Relaxed structures from a DFT study of the ligand transfer F* + SiCl4 → Cl* + SiFCl3, which hands Cl to a top Al atom (originally bonded to 4 F and 2 O) on amorphous AlOF

They can include metastable forms and reference structures, such as a clean host or a free molecule. Learned potentials proposed many of the starting structures, and made any amorphous part.

A slab (Al36Cl4F36O36Si), relaxed in r2SCAN+rVV10 with the first 50 atoms held:
113
Lattice="11.8 0 0 0 11.8 0 0 0 27.5" pbc="T T F"
F 10.697 7.894 6
F 9.956 0.698 6.312
F 0.081 10.541 6.388
F 7.578 2.884 6.626
F 10.168 3.12 6.922
Al 11.182 9.065 7.038
F 0.736 4.896 7.112
F 4.406 11.67 7.09
F 0.494 1.266 7.216
F 5.581 4.692 7.21
Al 8.903 1.732 7.39
Al 10.992 11.716 7.613
F 3.149 5.864 7.743
O 7.801 0.434 7.751
O 10.007 10.14 7.834
Al 11.315 3.894 7.93
F 7.989 8.231 7.868
F 2.638 10.022 7.952
Al 6.657 3.512 8.078
O 0.449 8.503 8.326
O 5.63 2.116 8.474
Al 1.987 4.706 8.517
Al 3.735 11.307 8.586
O 10.121 1.186 8.706
Al 4.669 5.369 8.722
Al 6.506 0.613 8.793
F 8.25 3.054 8.789
O 0.904 3.211 8.783
F 10.396 4.955 8.819
Al 1.187 1.349 8.881
O 0.516 11.398 8.9
O 2.969 1.115 9.017
O 3.532 3.892 8.958
O 5.281 7.063 9.12
Al 8.951 9.459 9.069
Al 6.886 7.761 9.151
Al 1.305 9.852 9.228
F 1.041 6.029 9.378
O 5.343 11.234 9.398
Al 4.187 2.355 9.492
O 6.14 4.533 9.494
Al 11.675 7.544 9.806
O 9.956 8.141 9.762
O 7.263 9.385 9.835
O 7.86 6.577 10.014
F 2.766 10.49 10.148
Al 9.255 0.782 10.188
F 3.42 5.972 10.242
F 9.342 10.8 10.253
O 7.462 0.971 10.381
F 0.801 1.441 10.61
O 0.752 8.885 10.706
Al 5.93 10.29 10.816
Al 6.997 5.259 10.902
Al 4.442 7.223 10.898
O 4.895 8.908 11.012
O 4.961 2.04 11.082
Al 9.281 7.044 11.057
O 11.005 6.378 11.156
Al 6.715 2.13 11.528
F 2.43 3.433 11.544
O 10.043 1.22 11.62
F 11.794 3.497 11.738
O 7.489 3.697 11.723
O 5.588 6.072 11.692
O 4.721 11.153 12.002
F 2.665 1.084 12.163
Al 1.14 2.147 12.158
O 3.213 7.791 12.221
Al 11.639 5.176 12.252
O 8.266 5.945 12.296
Al 3.754 9.601 12.292
O 9.202 8.204 12.428
Al 0.655 9.354 12.387
F 6.968 9.922 12.386
Al 4.532 1.045 12.613
O 2.117 10.246 12.846
Al 10.598 0.238 12.885
O 10.986 10.236 12.874
O 1.423 5.407 12.961
O 6.378 1.274 13.067
O 0.453 0.826 13.197
Al 2.833 4.137 13.16
F 10.282 4.707 13.229
Al 8.336 4.414 13.272
F 0.7 7.866 13.253
Al 9.298 9.734 13.334
F 4.094 2.876 13.38
Al 5.457 6.004 13.445
Al 2.39 6.849 13.476
O 3.786 5.539 13.644
O 8.996 11.513 13.633
F 1.616 2.964 13.74
Al 8.198 7.262 13.656
O 6.386 7.454 13.847
F 6.555 4.733 13.933
F 4.699 9.357 13.868
Al 1.908 11.711 13.852
F 8.595 2.917 14.015
Al 6.471 9.26 14.022
F 3.603 0.444 14.155
Al 7.513 0.565 14.238
O 8.207 8.937 14.497
F 8.653 5.928 14.686
F 6.508 10.907 14.684
F 2.501 7.465 15.015
F 1.388 11.285 15.359
F 7.672 1.151 15.767
Cl 2.478 4.264 16.409
Cl 5.517 2.971 16.641
Cl 5.148 6.239 16.581
Si 4.332 4.484 17.219
Cl 4.154 4.552 19.223

A slab (Al36Cl4F36O36Si), relaxed in r2SCAN+rVV10 with the first 50 atoms held:
113
Lattice="11.8 0 0 0 11.8 0 0 0 27.5" pbc="T T F"
F 10.697 7.894 6
F 9.956 0.698 6.312
F 0.081 10.541 6.388
F 7.578 2.884 6.626
F 10.168 3.12 6.922
Al 11.182 9.065 7.038
F 0.736 4.896 7.112
F 4.406 11.67 7.09
F 0.494 1.266 7.216
F 5.581 4.692 7.21
Al 8.903 1.732 7.39
Al 10.992 11.716 7.613
F 3.149 5.864 7.743
O 7.801 0.434 7.751
O 10.007 10.14 7.834
Al 11.315 3.894 7.93
F 7.989 8.231 7.868
F 2.638 10.022 7.952
Al 6.657 3.512 8.078
O 0.449 8.503 8.326
O 5.63 2.116 8.474
Al 1.987 4.706 8.517
Al 3.735 11.307 8.586
O 10.121 1.186 8.706
Al 4.669 5.369 8.722
Al 6.506 0.613 8.793
F 8.25 3.054 8.789
O 0.904 3.211 8.783
F 10.396 4.955 8.819
Al 1.187 1.349 8.881
O 0.516 11.398 8.9
O 2.969 1.115 9.017
O 3.532 3.892 8.958
O 5.281 7.063 9.12
Al 8.951 9.459 9.069
Al 6.886 7.761 9.151
Al 1.305 9.852 9.228
F 1.041 6.029 9.378
O 5.343 11.234 9.398
Al 4.187 2.355 9.492
O 6.14 4.533 9.494
Al 11.675 7.544 9.806
O 9.956 8.141 9.762
O 7.263 9.385 9.835
O 7.86 6.577 10.014
F 2.766 10.49 10.148
Al 9.255 0.782 10.188
F 3.42 5.972 10.242
F 9.342 10.8 10.253
O 7.462 0.971 10.381
F 0.797 1.44 10.61
O 0.751 8.885 10.708
Al 5.93 10.29 10.817
Al 6.996 5.259 10.904
Al 4.444 7.221 10.901
O 4.896 8.907 11.013
O 4.967 2.032 11.073
Al 9.279 7.047 11.057
O 11.003 6.379 11.153
Al 6.718 2.13 11.528
F 2.42 3.425 11.512
O 10.043 1.219 11.621
F 11.79 3.492 11.749
O 7.488 3.698 11.726
O 5.582 6.064 11.7
O 4.721 11.152 12.003
F 2.661 1.082 12.158
Al 1.14 2.145 12.159
Al 11.639 5.178 12.245
O 3.217 7.79 12.224
O 8.262 5.948 12.296
Al 3.754 9.601 12.292
O 9.2 8.208 12.427
Al 0.652 9.356 12.389
F 6.965 9.922 12.389
Al 4.535 1.047 12.606
O 2.116 10.248 12.845
Al 10.595 0.243 12.892
O 1.432 5.412 12.929
O 10.984 10.24 12.877
O 6.377 1.273 13.065
Al 2.845 4.145 13.108
O 0.452 0.835 13.207
F 10.287 4.719 13.229
F 4.105 2.883 13.324
Al 8.339 4.419 13.275
F 0.704 7.868 13.257
Al 9.295 9.738 13.335
Al 5.454 5.999 13.457
Al 2.39 6.849 13.476
O 8.992 11.517 13.638
F 1.649 2.981 13.739
O 3.78 5.53 13.656
Al 8.194 7.267 13.654
O 6.38 7.453 13.847
F 6.558 4.729 13.944
F 4.695 9.36 13.87
Al 1.909 11.714 13.851
F 8.609 2.923 14.014
Al 6.466 9.259 14.028
F 3.603 0.459 14.152
Al 7.505 0.568 14.246
O 8.203 8.938 14.496
F 8.66 5.934 14.68
F 6.504 10.907 14.689
F 2.51 7.456 15.018
F 1.396 11.28 15.357
F 7.662 1.166 15.768
Cl 4.741 2.848 16.407
Cl 5.14 6.11 16.614
Cl 7.703 4.097 17.215
Si 5.716 4.312 17.403
Cl 5.182 4.29 19.348

A slab (Al36Cl4F36O36Si), relaxed in r2SCAN+rVV10 with the first 50 atoms held:
113
Lattice="11.8 0 0 0 11.8 0 0 0 27.5" pbc="T T F"
F 10.697 7.894 6
F 9.956 0.698 6.312
F 0.081 10.541 6.388
F 7.578 2.884 6.626
F 10.168 3.12 6.922
Al 11.182 9.065 7.038
F 0.736 4.896 7.112
F 4.406 11.67 7.09
F 0.494 1.266 7.216
F 5.581 4.692 7.21
Al 8.903 1.732 7.39
Al 10.992 11.716 7.613
F 3.149 5.864 7.743
O 7.801 0.434 7.751
O 10.007 10.14 7.834
Al 11.315 3.894 7.93
F 7.989 8.231 7.868
F 2.638 10.022 7.952
Al 6.657 3.512 8.078
O 0.449 8.503 8.326
O 5.63 2.116 8.474
Al 1.987 4.706 8.517
Al 3.735 11.307 8.586
O 10.121 1.186 8.706
Al 4.669 5.369 8.722
Al 6.506 0.613 8.793
F 8.25 3.054 8.789
O 0.904 3.211 8.783
F 10.396 4.955 8.819
Al 1.187 1.349 8.881
O 0.516 11.398 8.9
O 2.969 1.115 9.017
O 3.532 3.892 8.958
O 5.281 7.063 9.12
Al 8.951 9.459 9.069
Al 6.886 7.761 9.151
Al 1.305 9.852 9.228
F 1.041 6.029 9.378
O 5.343 11.234 9.398
Al 4.187 2.355 9.492
O 6.14 4.533 9.494
Al 11.675 7.544 9.806
O 9.956 8.141 9.762
O 7.263 9.385 9.835
O 7.86 6.577 10.014
F 2.766 10.49 10.148
Al 9.255 0.782 10.188
F 3.42 5.972 10.242
F 9.342 10.8 10.253
O 7.462 0.971 10.381
F 0.8 1.436 10.611
O 0.752 8.885 10.707
Al 5.931 10.29 10.818
Al 6.996 5.259 10.904
Al 4.444 7.222 10.9
O 4.896 8.907 11.012
O 4.964 2.036 11.078
O 11.003 6.378 11.149
Al 9.28 7.045 11.056
Al 6.716 2.13 11.529
F 2.429 3.419 11.512
O 10.044 1.218 11.621
F 11.795 3.489 11.739
O 7.487 3.697 11.725
O 5.583 6.067 11.698
O 4.723 11.151 12.005
F 2.663 1.082 12.163
Al 1.142 2.142 12.16
Al 11.638 5.172 12.237
O 3.218 7.79 12.226
O 8.264 5.946 12.293
Al 3.757 9.6 12.294
O 9.204 8.204 12.427
Al 0.653 9.356 12.387
F 6.965 9.917 12.393
Al 4.536 1.045 12.612
O 2.118 10.245 12.846
Al 10.597 0.243 12.892
O 1.432 5.408 12.919
O 10.985 10.239 12.875
O 6.378 1.271 13.066
Al 2.846 4.142 13.106
O 0.454 0.833 13.208
F 10.288 4.71 13.22
Al 8.337 4.418 13.275
F 0.704 7.866 13.253
Al 9.296 9.736 13.332
F 4.104 2.88 13.353
Al 5.453 6.001 13.454
Al 2.384 6.846 13.469
O 8.994 11.516 13.639
F 1.643 2.983 13.736
O 3.778 5.531 13.65
Al 8.2 7.262 13.654
F 6.552 4.73 13.935
O 6.388 7.448 13.851
F 4.7 9.355 13.871
Al 1.91 11.71 13.854
F 8.607 2.92 14.011
Al 6.471 9.253 14.036
F 3.603 0.449 14.154
Al 7.507 0.566 14.246
O 8.211 8.935 14.496
F 8.66 5.913 14.67
F 6.512 10.903 14.694
F 2.486 7.427 15.022
F 1.39 11.271 15.357
F 7.658 1.175 15.766
Cl 4.881 6.183 16.577
Cl 7.286 3.962 17.076
Cl 7.848 7.21 17.555
Si 6.508 5.701 17.718
Cl 5.904 5.537 19.636
